Relaxed structures: P21/m Pt6Si5(001) on Fm-3m Au(100)

6 cells of Pt6Si5(001) on 15 of Au(100), with [130] along [03-5]; the film is strained by −0.1% and −2.6% in the plane and +1.3% along its normal. The learned potential PET-MAD placed the film on the substrate, for up to three pairs of terminations. DFT then relaxed up to 6 Å on each side of the interface, with the rest of the substrate held and the rest of the film rigid, and the same atoms of each slab alone.

The interface (90 Au, 72 Pt and 60 Si atoms), relaxed in r2SCAN+rVV10:
222
Lattice="2.9074 11.6294 0 -11.6294 -2.9074 0 0 0 40.32" pbc="T T F"
Au -10.173 -1.46 7.042
Au -7.266 -1.46 7.042
Au -10.173 1.447 7.042
Au -7.266 1.447 7.042
Au -4.358 1.447 7.042
Au -1.451 1.447 7.042
Au -7.266 4.355 7.042
Au -4.358 4.355 7.042
Au -1.451 4.355 7.042
Au -7.266 7.262 7.042
Au -4.358 7.262 7.042
Au -1.451 7.262 7.042
Au 1.456 7.262 7.042
Au -1.451 10.17 7.042
Au 1.456 10.17 7.042
Au -8.721 -0.007 9.079
Au -5.814 -0.007 9.079
Au -2.906 -0.007 9.079
Au -8.721 2.9 9.079
Au -5.814 2.9 9.079
Au -2.906 2.9 9.079
Au 0.001 2.9 9.079
Au -8.721 5.807 9.079
Au -5.814 5.807 9.079
Au -2.906 5.807 9.079
Au 0.001 5.807 9.079
Au -8.721 8.715 9.079
Au -5.814 8.715 9.079
Au -2.906 8.715 9.079
Au 0.001 8.715 9.079
Au -10.169 -1.451 11.147
Au -7.262 -1.451 11.147
Au -10.169 1.457 11.147
Au -7.262 1.457 11.147
Au -4.354 1.457 11.147
Au -1.447 1.457 11.147
Au -7.262 4.364 11.147
Au -4.354 4.364 11.147
Au -1.447 4.364 11.147
Au -7.262 7.271 11.147
Au -4.354 7.271 11.147
Au -1.447 7.271 11.147
Au 1.46 7.271 11.147
Au -1.447 10.179 11.147
Au 1.46 10.179 11.147
Au -8.743 -0.012 13.204
Au -5.823 -0.018 13.182
Au -2.891 -0.003 13.204
Au -8.71 2.923 13.217
Au -5.811 2.918 13.186
Au -2.875 2.93 13.183
Au 0.015 2.917 13.221
Au -8.715 5.819 13.212
Au -5.818 5.816 13.218
Au -2.882 5.849 13.205
Au 0.038 5.85 13.197
Au -5.837 8.696 13.197
Au -2.902 8.719 13.22
Au 0.026 8.744 13.215
Au 2.897 11.615 13.214
Au -7.336 -1.511 15.219
Au -7.286 1.432 15.216
Au -4.351 1.461 15.161
Au -4.319 4.398 15.218
Au -1.379 4.447 15.226
Au -10.244 -1.526 15.27
Au -10.137 1.493 15.277
Au -1.449 1.467 15.261
Au -7.234 4.339 15.301
Au -7.315 7.212 15.309
Au -4.385 7.245 15.276
Au -1.369 7.349 15.278
Au 1.52 7.323 15.311
Au -1.452 10.187 15.261
Au 1.449 10.188 15.336
Au -5.957 -0.061 17.239
Au -5.647 2.775 17.228
Au -2.815 3.075 17.245
Au -8.825 -0.181 17.287
Au -3.066 0.181 17.273
Au 0.028 3.007 17.292
Au -2.71 5.941 17.306
Au -3.001 8.719 17.287
Au -8.539 2.84 17.405
Au -5.743 5.657 17.398
Au -8.697 5.791 17.42
Au 0.174 5.979 17.36
Au -5.971 8.566 17.35
Au -0.17 -0.036 17.487
Au 0.032 8.902 17.49
Si -7.34 -0.433 19.452
Si -2.488 4.421 19.478
Pt -8.947 1.231 19.631
Pt 0.242 1.707 19.627
Si -4.939 2.014 19.612
Pt -6.589 3.658 19.608
Pt -4.156 6.027 19.633
Pt -1.721 8.463 19.625
Pt 0.747 10.867 19.585
Si -0.073 6.858 19.718
Si -6.876 8.776 19.707
Pt -5.014 -0.312 19.766
Pt -2.613 2.09 19.764
Pt -9.388 4.045 19.794
Pt -0.171 4.529 19.755
Si -9.274 6.348 19.804
Pt -6.97 6.46 19.792
Pt -4.544 8.881 19.751
Si -10.421 0.274 21.227
Si -1.251 0.75 21.221
Si -8.007 2.67 21.235
Si -5.596 5.079 21.233
Si -3.202 7.504 21.228
Si -0.765 9.956 21.221
Si -5.581 0.226 21.986
Si -3.151 2.659 21.984
Si -0.76 5.08 21.972
Si -7.52 7.039 22.009
Si 1.663 7.51 22.007
Si -5.098 9.471 21.968
Pt -10.501 -2.106 22.073
Pt -8.058 0.302 22.091
Pt -5.643 2.72 22.063
Pt -3.225 5.135 22.087
Pt -0.822 7.577 22.074
Pt 1.597 10.018 22.072
Pt -10.483 0.29 23.636
Pt -1.278 0.774 23.637
Pt -8.063 2.724 23.635
Pt -5.652 5.135 23.634
Pt -3.218 7.553 23.637
Pt -0.794 9.98 23.637
Pt -6.543 -1.231 23.706
Pt -4.128 1.204 23.699
Pt -1.697 3.619 23.706
Pt -8.5 5.574 23.695
Pt 0.704 6.04 23.695
Pt -6.054 8.003 23.695
Si -10.66 -1.963 24.536
Si -8.237 0.459 24.536
Si -5.814 2.882 24.536
Si -3.391 5.305 24.536
Si -0.969 7.728 24.536
Si 1.454 10.15 24.536
Si -4.84 -0.491 25.414
Si -2.417 1.932 25.414
Si -9.201 3.87 25.414
Si 0.005 4.355 25.414
Si -6.779 6.293 25.414
Si -4.356 8.716 25.414
Pt -7.056 -0.686 26.436
Pt -10.001 -0.202 26.387
Pt -0.795 0.283 26.387
Pt -4.633 1.737 26.436
Pt -7.579 2.221 26.387
Pt -2.21 4.16 26.436
Pt -5.156 4.644 26.387
Pt -8.994 6.098 26.436
Pt 0.213 6.582 26.436
Pt -2.733 7.067 26.387
Pt -6.571 8.521 26.436
Pt -0.31 9.49 26.387
Si -3.013 0.087 27.41
Si -9.797 2.026 27.41
Si -0.591 2.51 27.41
Si -7.375 4.448 27.41
Si -4.952 6.871 27.41
Si -2.529 9.294 27.41
Si -8.832 -1.351 28.286
Si -6.409 1.072 28.286
Si -3.986 3.495 28.286
Si -1.564 5.918 28.286
Si -8.348 7.856 28.286
Si 0.859 8.341 28.286
Pt -10.524 0.335 29.118
Pt -1.317 0.819 29.118
Pt -8.101 2.757 29.118
Pt -5.678 5.18 29.118
Pt -3.255 7.603 29.118
Pt -0.832 10.026 29.118
Pt -6.573 -1.191 29.207
Pt -4.151 1.232 29.207
Pt -1.728 3.654 29.207
Pt -8.512 5.593 29.207
Pt 0.695 6.077 29.207
Pt -6.089 8.015 29.207
Pt -9 -1.192 30.737
Pt -6.577 1.231 30.737
Pt -4.154 3.654 30.737
Pt -1.731 6.076 30.737
Pt -8.515 8.015 30.737
Pt 0.692 8.499 30.737
Si -9.052 1.285 30.844
Si 0.155 1.77 30.844
Si -6.629 3.708 30.844
Si -4.207 6.131 30.844
Si -1.784 8.554 30.844
Si 0.639 10.976 30.844
Si -6.653 -1.117 31.66
Si -4.23 1.306 31.66
Si -1.807 3.728 31.66
Si -8.591 5.667 31.66
Si 0.616 6.151 31.66
Si -6.168 8.089 31.66
Pt -2.82 -0.103 33.048
Pt -9.604 1.835 33.048
Pt -0.397 2.32 33.048
Pt -7.181 4.258 33.048
Pt -4.758 6.681 33.048
Pt -2.335 9.104 33.048
Si -9.693 -0.499 33.107
Si -0.486 -0.014 33.107
Si -7.27 1.924 33.107
Si -4.847 4.347 33.107
Si -2.424 6.77 33.107
Si -0.001 9.193 33.107
Pt -5.633 0.284 33.256
Pt -3.21 2.707 33.256
Pt -0.787 5.13 33.256
Pt -7.571 7.068 33.256
Pt 1.635 7.553 33.256
Pt -5.149 9.491 33.256

The strained slab of P21/m Pt6Si5(001) alone (72 Pt and 60 Si atoms), relaxed in r2SCAN+rVV10:
132
Lattice="2.9074 11.6294 0 -11.6294 -2.9074 0 0 0 26.88" pbc="T T F"
Pt 0.098 1.823 6.645
Pt -6.685 3.762 6.645
Pt -1.84 8.607 6.645
Pt -8.977 1.208 6.659
Si -5.054 2.13 6.702
Pt -4.131 6.054 6.659
Si -0.208 6.976 6.701
Si -6.992 8.914 6.702
Pt 0.715 10.9 6.659
Si -7.316 -0.453 6.78
Pt -4.991 -0.202 6.809
Pt -2.722 2.068 6.809
Pt -9.505 4.006 6.809
Si -2.471 4.393 6.78
Pt -0.145 4.644 6.809
Si -9.255 6.331 6.78
Pt -6.929 6.582 6.809
Pt -4.66 8.852 6.809
Si -10.434 0.259 8.204
Si -1.245 0.727 8.205
Si -8.028 2.665 8.204
Si -5.588 5.105 8.204
Si -3.183 7.51 8.204
Si -0.742 9.95 8.204
Si -5.612 0.288 9.018
Si -3.209 2.691 9.018
Si -0.766 5.134 9.018
Si -7.551 7.073 9.017
Si 1.637 7.537 9.018
Si -5.147 9.475 9.018
Pt -10.521 -2.092 9.12
Pt -8.069 0.302 9.126
Pt -5.676 2.754 9.12
Pt -3.223 5.148 9.126
Pt -0.83 7.599 9.12
Pt 1.622 9.993 9.126
Pt -10.502 0.312 10.638
Pt -1.3 0.792 10.638
Pt -8.084 2.73 10.638
Pt -5.656 5.158 10.638
Pt -3.238 7.576 10.638
Pt -0.81 10.003 10.638
Pt -6.548 -1.221 10.737
Pt -4.134 1.211 10.739
Pt -1.702 3.625 10.737
Pt -8.486 5.564 10.737
Pt 0.712 6.056 10.739
Pt -6.072 7.994 10.739
Si -10.673 -1.949 11.564
Si -8.25 0.474 11.564
Si -5.828 2.897 11.564
Si -3.405 5.32 11.564
Si -0.982 7.742 11.564
Si 1.441 10.165 11.564
Si -4.854 -0.476 12.442
Si -2.431 1.947 12.442
Si -9.215 3.885 12.442
Si -0.008 4.369 12.442
Si -6.792 6.308 12.442
Si -4.369 8.73 12.442
Pt -10.015 -0.187 13.415
Pt -0.808 0.298 13.415
Pt -7.592 2.236 13.415
Pt -5.169 4.659 13.415
Pt -2.746 7.082 13.415
Pt -0.324 9.504 13.415
Pt -7.069 -0.671 13.463
Pt -4.646 1.751 13.463
Pt -2.224 4.174 13.463
Pt -9.007 6.112 13.463
Pt 0.199 6.597 13.463
Pt -6.585 8.535 13.463
Si -3.027 0.102 14.438
Si -9.811 2.04 14.438
Si -0.604 2.525 14.438
Si -7.388 4.463 14.438
Si -4.965 6.886 14.438
Si -2.542 9.309 14.438
Si -8.845 -1.336 15.314
Si -6.423 1.087 15.314
Si -4 3.51 15.314
Si -1.577 5.932 15.314
Si -8.361 7.871 15.314
Si 0.846 8.355 15.314
Pt -10.537 0.349 16.146
Pt -1.33 0.834 16.146
Pt -8.114 2.772 16.146
Pt -5.691 5.195 16.146
Pt -3.269 7.618 16.146
Pt -0.846 10.04 16.146
Pt -6.587 -1.177 16.235
Pt -4.164 1.246 16.235
Pt -1.741 3.669 16.235
Pt -8.525 5.607 16.235
Pt 0.682 6.092 16.235
Pt -6.102 8.03 16.235
Pt -9.013 -1.177 17.765
Pt -6.59 1.246 17.765
Pt -4.167 3.668 17.765
Pt -1.745 6.091 17.765
Pt -8.529 8.029 17.765
Pt 0.678 8.514 17.765
Si -9.066 1.3 17.872
Si 0.141 1.784 17.872
Si -6.643 3.723 17.872
Si -4.22 6.146 17.872
Si -1.797 8.568 17.872
Si 0.626 10.991 17.872
Si -6.666 -1.103 18.687
Si -4.243 1.32 18.687
Si -1.82 3.743 18.687
Si -8.604 5.681 18.687
Si 0.602 6.166 18.687
Si -6.181 8.104 18.687
Si -9.706 -0.484 20.135
Pt -2.833 -0.088 20.076
Si -0.499 0.001 20.135
Pt -9.617 1.85 20.076
Si -7.283 1.939 20.135
Pt -0.41 2.334 20.076
Pt -7.194 4.273 20.076
Si -4.86 4.362 20.135
Pt -4.771 6.695 20.076
Si -2.438 6.784 20.135
Pt -2.349 9.118 20.076
Si -0.015 9.207 20.135
Pt -5.647 0.299 20.284
Pt -3.224 2.722 20.284
Pt -0.801 5.145 20.284
Pt -7.585 7.083 20.284
Pt 1.622 7.567 20.284
Pt -5.162 9.506 20.284

The interface (90 Au, 72 Pt and 60 Si atoms), relaxed in r2SCAN+rVV10:
222
Lattice="2.9074 11.6294 0 -11.6294 -2.9074 0 0 0 40.32" pbc="T T F"
Au -10.173 -1.46 6.922
Au -7.266 -1.46 6.922
Au -10.173 1.447 6.922
Au -7.266 1.447 6.922
Au -4.358 1.447 6.922
Au -1.451 1.447 6.922
Au -7.266 4.355 6.922
Au -4.358 4.355 6.922
Au -1.451 4.355 6.922
Au -7.266 7.262 6.922
Au -4.358 7.262 6.922
Au -1.451 7.262 6.922
Au 1.456 7.262 6.922
Au -1.451 10.17 6.922
Au 1.456 10.17 6.922
Au -8.721 -0.007 8.959
Au -5.814 -0.007 8.959
Au -2.906 -0.007 8.959
Au -8.721 2.9 8.959
Au -5.814 2.9 8.959
Au -2.906 2.9 8.959
Au 0.001 2.9 8.959
Au -8.721 5.807 8.959
Au -5.814 5.807 8.959
Au -2.906 5.807 8.959
Au 0.001 5.807 8.959
Au -8.721 8.715 8.959
Au -5.814 8.715 8.959
Au -2.906 8.715 8.959
Au 0.001 8.715 8.959
Au -10.169 -1.451 11.027
Au -7.262 -1.451 11.027
Au -10.169 1.457 11.027
Au -7.262 1.457 11.027
Au -4.354 1.457 11.027
Au -1.447 1.457 11.027
Au -7.262 4.364 11.027
Au -4.354 4.364 11.027
Au -1.447 4.364 11.027
Au -7.262 7.271 11.027
Au -4.354 7.271 11.027
Au -1.447 7.271 11.027
Au 1.46 7.271 11.027
Au -1.447 10.179 11.027
Au 1.46 10.179 11.027
Au -2.906 5.823 13.049
Au -11.582 -2.893 13.097
Au -8.722 -0.033 13.099
Au -5.812 -0.009 13.09
Au -2.855 0.027 13.088
Au -8.734 2.868 13.088
Au -5.823 2.883 13.059
Au -2.88 2.901 13.075
Au 0.027 2.896 13.095
Au -8.699 5.822 13.09
Au -5.826 5.812 13.099
Au 0.02 5.799 13.073
Au -5.804 8.726 13.101
Au -2.894 8.744 13.098
Au 0.037 8.742 13.057
Au -10.208 1.401 15.135
Au -4.382 1.457 15.145
Au -1.379 1.504 15.134
Au -7.315 4.264 15.091
Au -4.332 4.298 15.057
Au -1.38 7.249 15.051
Au -4.338 7.255 15.111
Au 1.464 7.301 15.146
Au -1.347 10.234 15.085
Au -7.29 -1.466 15.188
Au -7.283 1.36 15.171
Au -1.473 4.393 15.17
Au -7.24 7.307 15.186
Au 1.562 10.203 15.159
Au -10.13 -1.48 15.299
Au -5.807 5.619 16.987
Au -2.697 8.719 16.981
Au -2.763 0.125 17.087
Au -8.84 2.783 17.1
Au -0.048 2.984 17.173
Au -2.937 5.846 17.211
Au -5.812 -0.054 17.262
Au -5.924 2.751 17.282
Au -3.063 3.004 17.273
Au -8.659 5.834 17.259
Au -0.099 5.998 17.277
Au -5.668 8.596 17.328
Au 0.166 8.852 17.269
Au -8.702 -0.162 17.502
Au -8.54 8.724 17.491
Si -6.121 4.306 19.263
Si -1.352 9.077 19.264
Si -10.99 -0.591 19.426
Pt -4.144 -0.241 19.445
Si -1.8 -0.124 19.358
Si -8.552 1.844 19.37
Pt -1.676 2.192 19.433
Pt -8.431 4.185 19.445
Pt 0.759 4.633 19.43
Si -3.723 6.676 19.365
Pt -6.037 6.642 19.461
Pt -3.684 8.989 19.461
Pt -9.403 -2.172 19.836
Pt -6.99 0.208 19.81
Pt -4.55 2.637 19.773
Pt -2.088 5.033 19.771
Pt -8.89 7.031 19.807
Pt 0.325 7.51 19.771
Pt -9.417 0.263 21.405
Pt -0.214 0.741 21.404
Pt -6.987 2.68 21.382
Pt -4.557 5.092 21.373
Pt -2.134 7.508 21.373
Pt 0.273 9.945 21.381
Si -5.356 1.045 21.5
Si -2.934 3.459 21.471
Si -0.501 5.886 21.452
Si 1.907 8.313 21.509
Si -7.78 -1.381 21.564
Si -7.293 7.825 21.552
Pt -5.459 -1.276 21.746
Pt -3.04 1.151 21.74
Pt -9.824 3.09 21.741
Pt -7.402 5.505 21.745
Pt -0.623 3.576 21.757
Pt -4.968 7.924 21.768
Si -10.916 -0.668 23.135
Si -1.712 -0.195 23.124
Si -8.479 1.76 23.125
Si -6.053 4.168 23.116
Si -3.619 6.574 23.119
Si -1.213 9.005 23.116
Si -6.046 -0.687 23.93
Pt -8.585 -0.571 23.929
Si -3.635 1.746 23.922
Pt -6.164 1.85 23.928
Si -1.223 4.181 23.928
Pt -3.751 4.274 23.937
Si -7.986 6.096 23.93
Si 1.208 6.591 23.922
Pt -1.319 6.706 23.94
Si -5.563 8.519 23.941
Pt -8.102 8.632 23.929
Pt 1.105 9.12 23.928
Pt -11.004 -0.584 25.532
Pt -1.798 -0.099 25.532
Pt -8.581 1.839 25.532
Pt -6.159 4.262 25.532
Pt -3.736 6.685 25.532
Pt -1.313 9.108 25.532
Pt -4.658 0.341 25.616
Pt -2.235 2.763 25.616
Pt -9.019 4.702 25.616
Pt 0.188 5.186 25.616
Pt -6.596 7.124 25.616
Pt -4.173 9.547 25.616
Si -8.747 -0.412 26.439
Si -6.324 2.011 26.439
Si -3.901 4.434 26.439
Si -1.478 6.857 26.439
Si -8.262 8.795 26.439
Si 0.945 9.28 26.439
Si -2.927 1.061 27.317
Si -9.711 2.999 27.317
Si -0.504 3.484 27.317
Si -7.288 5.422 27.317
Si -4.865 7.845 27.317
Si -2.442 10.268 27.317
Pt -7.565 -1.557 28.338
Pt -10.511 -1.072 28.29
Pt -5.143 0.866 28.338
Pt -8.088 1.35 28.29
Pt -2.72 3.289 28.338
Pt -5.665 3.773 28.29
Pt -9.504 5.227 28.338
Pt -0.297 5.711 28.338
Pt -3.242 6.196 28.29
Pt -7.081 7.65 28.338
Pt -0.82 8.619 28.29
Pt 1.603 11.042 28.29
Si -3.507 -0.803 29.336
Si -10.291 1.135 29.336
Si -1.084 1.619 29.336
Si -7.868 3.558 29.336
Si -5.445 5.98 29.336
Si -3.022 8.403 29.336
Si -9.368 -2.204 30.242
Si -6.945 0.219 30.242
Si -4.522 2.642 30.242
Si -2.099 5.065 30.242
Si -8.883 7.003 30.242
Si 0.323 7.487 30.242
Pt -4.68 0.374 31.013
Pt -2.257 2.797 31.013
Pt -9.041 4.735 31.013
Pt 0.166 5.219 31.013
Pt -6.618 7.158 31.013
Pt -4.195 9.58 31.013
Pt -10.984 -0.593 31.083
Pt -1.777 -0.108 31.083
Pt -8.561 1.83 31.083
Pt -6.138 4.253 31.083
Pt -3.715 6.676 31.083
Pt -1.292 9.098 31.083
Pt -9.455 -2.122 32.821
Pt -7.032 0.301 32.821
Pt -4.609 2.724 32.821
Pt -2.186 5.147 32.821
Pt -8.97 7.085 32.821
Pt 0.236 7.569 32.821
Si -9.625 0.471 32.864
Si -0.419 0.956 32.864
Si -7.202 2.894 32.864
Si -4.78 5.317 32.864
Si -2.357 7.74 32.864
Si 0.066 10.163 32.864
Si -4.621 0.31 33.393
Si -2.198 2.733 33.393
Si -8.982 4.671 33.393
Si 0.225 5.156 33.393
Si -6.559 7.094 33.393
Si -4.136 9.517 33.393

The strained slab of P21/m Pt6Si5(001) alone (72 Pt and 60 Si atoms), relaxed in r2SCAN+rVV10:
132
Lattice="2.9074 11.6294 0 -11.6294 -2.9074 0 0 0 28" pbc="T T F"
Si -11.008 -0.55 6.931
Si -1.821 -0.087 6.932
Si -8.606 1.851 6.932
Si -6.162 4.297 6.93
Si -3.76 6.695 6.931
Si -1.317 9.142 6.93
Pt -4.133 -0.177 7.075
Pt -1.683 2.217 7.079
Pt -8.467 4.155 7.08
Pt 0.713 4.669 7.075
Pt -6.071 6.608 7.077
Pt -3.622 9 7.08
Pt -9.383 -2.149 7.481
Pt -7.011 0.221 7.476
Pt -4.534 2.701 7.476
Pt -2.164 5.068 7.478
Pt -8.943 7.01 7.48
Pt 0.309 7.543 7.477
Pt -9.446 0.288 9.016
Pt -0.223 0.756 9.008
Pt -7.004 2.692 9.007
Pt -4.6 5.134 9.016
Pt -2.159 7.538 9.007
Pt 0.247 9.979 9.015
Si -5.367 1.054 9.089
Si -0.521 5.901 9.095
Si -7.307 7.841 9.106
Si -7.804 -1.353 9.18
Si -2.958 3.492 9.181
Si 1.888 8.338 9.176
Pt -5.472 -1.273 9.371
Pt -3.04 1.161 9.371
Pt -9.823 3.099 9.371
Pt -0.627 3.574 9.371
Pt -7.41 5.511 9.371
Pt -4.978 7.944 9.372
Si -10.908 -0.68 10.752
Si -1.694 -0.188 10.752
Si -8.476 1.75 10.752
Si -6.062 4.163 10.751
Si -3.63 6.596 10.752
Si -1.216 9.01 10.751
Si -6.046 -0.683 11.558
Pt -8.582 -0.574 11.551
Si -3.628 1.737 11.558
Pt -6.158 1.847 11.555
Si -1.201 4.162 11.558
Pt -3.737 4.272 11.552
Si -7.984 6.099 11.559
Si 1.219 6.582 11.558
Pt -1.312 6.693 11.554
Si -5.563 8.519 11.56
Pt -8.095 8.63 11.553
Pt 1.109 9.117 11.551
Pt -10.993 -0.593 13.158
Pt -1.786 -0.108 13.158
Pt -4.646 0.331 13.243
Pt -8.57 1.83 13.158
Pt -2.223 2.754 13.243
Pt -6.147 4.253 13.158
Pt -9.007 4.692 13.243
Pt 0.199 5.177 13.243
Pt -3.724 6.676 13.158
Pt -6.584 7.115 13.243
Pt -1.301 9.098 13.158
Pt -4.162 9.538 13.243
Si -8.735 -0.421 14.066
Si -6.312 2.002 14.066
Si -3.889 4.425 14.066
Si -1.467 6.848 14.066
Si -8.251 8.786 14.066
Si 0.956 9.27 14.066
Si -2.915 1.052 14.944
Si -9.699 2.99 14.944
Si -0.493 3.474 14.944
Si -7.276 5.413 14.944
Si -4.854 7.836 14.944
Si -2.431 10.258 14.944
Pt -10.499 -1.082 15.917
Pt -8.076 1.341 15.917
Pt -5.654 3.764 15.917
Pt -3.231 6.187 15.917
Pt -0.808 8.61 15.917
Pt 1.615 11.032 15.917
Pt -7.554 -1.566 15.965
Pt -5.131 0.857 15.965
Pt -2.708 3.279 15.965
Pt -9.492 5.218 15.965
Pt -0.285 5.702 15.965
Pt -7.069 7.64 15.965
Si -3.495 -0.812 16.963
Si -10.279 1.126 16.963
Si -1.073 1.61 16.963
Si -7.856 3.548 16.963
Si -5.434 5.971 16.963
Si -3.011 8.394 16.963
Si -9.356 -2.213 17.869
Si -6.934 0.21 17.869
Si -4.511 2.633 17.869
Si -2.088 5.055 17.869
Si -8.872 6.994 17.869
Si 0.335 7.478 17.869
Pt -4.668 0.365 18.64
Pt -2.246 2.787 18.64
Pt -9.03 4.726 18.64
Pt 0.177 5.21 18.64
Pt -6.607 7.148 18.64
Pt -4.184 9.571 18.64
Pt -10.972 -0.602 18.71
Pt -1.765 -0.117 18.71
Pt -8.549 1.821 18.71
Pt -6.127 4.244 18.71
Pt -3.704 6.666 18.71
Pt -1.281 9.089 18.71
Pt -9.443 -2.131 20.448
Pt -7.02 0.292 20.448
Pt -4.598 2.715 20.448
Pt -2.175 5.137 20.448
Pt -8.959 7.076 20.448
Pt 0.248 7.56 20.448
Si -9.614 0.462 20.49
Si -0.407 0.947 20.49
Si -7.191 2.885 20.49
Si -4.768 5.308 20.49
Si -2.345 7.731 20.49
Si 0.077 10.153 20.49
Si -4.609 0.301 21.02
Si -2.186 2.724 21.02
Si -8.97 4.662 21.02
Si 0.236 5.146 21.02
Si -6.547 7.085 21.02
Si -4.125 9.507 21.02
